Relaxed structures: Fm-3m RbCl(100) on Cmcm InI(010)

5 cells of RbCl(100) on 5 of InI(010), with [03-1] along [10-2]; the film is strained by +4.7% and +1.7% in the plane and −0.6% along its normal. The learned potential PET-MAD placed the film on the substrate, for up to three pairs of terminations. DFT then relaxed up to 6 Å on each side of the interface, with the rest of the substrate held and the rest of the film rigid, and the same atoms of each slab alone.

The interface (30 Cl, 40 I, 40 In and 30 Rb atoms), relaxed in r2SCAN+rVV10:
140
Lattice="-9.422 4.8519 0 -4.711 -9.7038 0 0 0 56" pbc="T T F"
In -12.947 -4.853 6.89
In -8.236 -4.853 6.89
In -3.525 -4.853 6.89
In -8.236 -0.001 6.89
In -3.525 -0.001 6.89
I -5.878 -7.273 7.463
I -10.589 -2.421 7.463
I -5.878 -2.421 7.463
I -10.589 2.431 7.463
I -5.878 2.431 7.463
I -12.951 -4.852 10.098
I -8.241 -4.852 10.098
I -3.53 -4.852 10.098
I -8.24 0 10.098
I -3.529 0 10.098
In -5.895 -7.288 10.678
In -10.606 -2.436 10.678
In -5.895 -2.436 10.678
In -1.184 -2.436 10.678
In -5.895 2.416 10.678
In -8.244 -7.278 13.193
In -3.533 -7.278 13.193
In -8.244 -2.426 13.193
In -3.533 -2.426 13.193
In -8.244 2.426 13.193
I -10.6 -4.852 13.781
I -5.889 -4.852 13.781
I -10.6 0 13.781
I -5.889 0 13.781
I -1.178 0 13.781
I -8.244 -7.278 16.401
I -3.533 -7.278 16.401
I -8.244 -2.426 16.401
I -3.533 -2.426 16.401
I -8.244 2.426 16.401
In -10.6 -4.852 16.989
In -5.889 -4.852 16.989
In -10.6 0 16.989
In -5.889 0 16.989
In -1.178 0 16.989
In -12.955 -4.852 19.508
In -8.244 -4.852 19.508
In -3.533 -4.852 19.508
In -8.244 0 19.508
In -3.533 0 19.508
I -5.889 -7.278 20.096
I -10.6 -2.426 20.096
I -5.889 -2.426 20.096
I -1.178 -2.426 20.096
I -5.889 2.426 20.096
I -12.955 -4.852 22.715
I -8.244 -4.852 22.715
I -3.533 -4.852 22.715
I -8.244 0 22.715
I -3.533 0 22.715
In -5.889 -7.278 23.303
In -10.6 -2.426 23.303
In -5.889 -2.426 23.303
In -1.178 -2.426 23.303
In -5.889 2.426 23.303
In -8.264 -7.216 25.834
In -3.574 -2.466 25.792
In -12.932 -2.396 25.827
In -8.242 -2.449 25.839
In -8.21 2.384 25.797
I -1.185 -0.013 26.343
I -10.637 -4.866 26.375
I -5.877 -4.866 26.395
I -10.616 0.024 26.396
I -5.869 0.01 26.409
I -8.241 -2.424 28.953
I -8.26 -7.295 29.087
I -3.545 -7.263 29.114
I -3.538 -2.452 29.062
I -8.222 2.431 29.079
In -1.229 -0.061 29.421
In -10.705 -4.79 29.648
In -5.824 -0.055 29.625
In -10.518 0.101 29.615
In -5.905 -4.978 29.679
Cl -5.322 -6.054 32.817
Rb -8.597 -5.594 32.786
Cl -11.92 -5.081 32.792
Cl -1.535 -3.135 32.801
Rb -4.831 -2.627 32.77
Rb -11.442 -1.733 32.8
Cl -4.369 0.715 32.831
Rb -7.695 1.228 32.789
Cl -8.141 -2.177 32.869
Rb -1.075 0.283 32.971
Cl -8.608 -5.589 36.048
Rb -5.31 -6.037 36.083
Rb -11.891 -5.096 36.079
Rb -1.538 -3.159 36.068
Cl -4.829 -2.664 36.051
Rb -8.133 -2.166 36.083
Cl -11.443 -1.701 36.056
Cl -1.063 0.247 36.129
Rb -4.378 0.717 36.081
Cl -7.67 1.229 36.057
Cl -5.313 -6.065 39.343
Rb -8.61 -5.58 39.343
Cl -11.908 -5.095 39.343
Cl -1.544 -3.154 39.343
Rb -4.841 -2.669 39.343
Cl -8.139 -2.183 39.343
Rb -11.437 -1.698 39.343
Rb -1.073 0.243 39.343
Cl -4.37 0.728 39.343
Rb -7.668 1.213 39.343
Rb -5.313 -6.065 42.599
Cl -8.61 -5.58 42.599
Rb -11.908 -5.095 42.599
Rb -1.544 -3.154 42.599
Cl -4.841 -2.669 42.599
Rb -8.139 -2.183 42.599
Cl -11.437 -1.698 42.599
Cl -1.073 0.243 42.599
Rb -4.37 0.728 42.599
Cl -7.668 1.213 42.599
Cl -5.318 -6.068 45.869
Rb -8.598 -5.571 45.864
Cl -11.913 -5.098 45.869
Cl -1.549 -3.157 45.869
Rb -4.829 -2.66 45.864
Cl -8.144 -2.186 45.869
Rb -11.425 -1.69 45.864
Rb -1.06 0.251 45.864
Cl -4.375 0.725 45.869
Rb -7.656 1.222 45.864
Rb -5.311 -6.065 49.103
Cl -8.61 -5.583 49.11
Rb -11.907 -5.095 49.103
Rb -1.543 -3.154 49.103
Cl -4.841 -2.671 49.11
Rb -8.138 -2.184 49.103
Cl -11.437 -1.701 49.11
Cl -1.072 0.24 49.11
Rb -4.369 0.727 49.103
Cl -7.668 1.21 49.11

The strained slab of Fm-3m RbCl(100) alone (30 Cl and 30 Rb atoms), relaxed in r2SCAN+rVV10:
60
Lattice="-9.422 4.8519 0 -4.711 -9.7038 0 0 0 30.24" pbc="T T F"
Cl -5.31 -6.076 6.982
Rb -8.604 -5.581 6.986
Cl -11.903 -5.088 6.99
Cl -1.548 -3.142 6.982
Rb -4.843 -2.657 6.994
Cl -8.139 -2.179 6.978
Rb -11.434 -1.691 6.993
Rb -1.065 0.263 6.99
Cl -4.371 0.748 6.988
Rb -7.675 1.218 6.993
Rb -5.303 -6.07 10.226
Cl -8.604 -5.57 10.217
Rb -11.902 -5.099 10.224
Rb -1.538 -3.159 10.225
Cl -4.836 -2.667 10.218
Rb -8.133 -2.188 10.22
Cl -11.434 -1.698 10.219
Cl -1.076 0.245 10.217
Rb -4.374 0.727 10.227
Cl -7.665 1.21 10.219
Cl -5.313 -6.065 13.495
Rb -8.61 -5.58 13.495
Cl -11.908 -5.095 13.495
Cl -1.544 -3.154 13.495
Rb -4.841 -2.669 13.495
Cl -8.139 -2.183 13.495
Rb -11.437 -1.698 13.495
Rb -1.073 0.243 13.495
Cl -4.37 0.728 13.495
Rb -7.668 1.213 13.495
Rb -5.313 -6.065 16.752
Cl -8.61 -5.58 16.752
Rb -11.908 -5.095 16.752
Rb -1.544 -3.154 16.752
Cl -4.841 -2.669 16.752
Rb -8.139 -2.183 16.752
Cl -11.437 -1.698 16.752
Cl -1.073 0.243 16.752
Rb -4.37 0.728 16.752
Cl -7.668 1.213 16.752
Cl -5.318 -6.068 20.022
Rb -8.598 -5.571 20.016
Cl -11.913 -5.098 20.022
Cl -1.549 -3.157 20.022
Rb -4.829 -2.66 20.016
Cl -8.144 -2.186 20.022
Rb -11.425 -1.69 20.016
Rb -1.06 0.251 20.016
Cl -4.375 0.725 20.022
Rb -7.656 1.222 20.016
Rb -5.311 -6.065 23.256
Cl -8.61 -5.583 23.263
Rb -11.907 -5.095 23.256
Rb -1.543 -3.154 23.256
Cl -4.841 -2.671 23.263
Rb -8.138 -2.184 23.256
Cl -11.437 -1.701 23.263
Cl -1.072 0.24 23.263
Rb -4.369 0.727 23.256
Cl -7.668 1.21 23.263
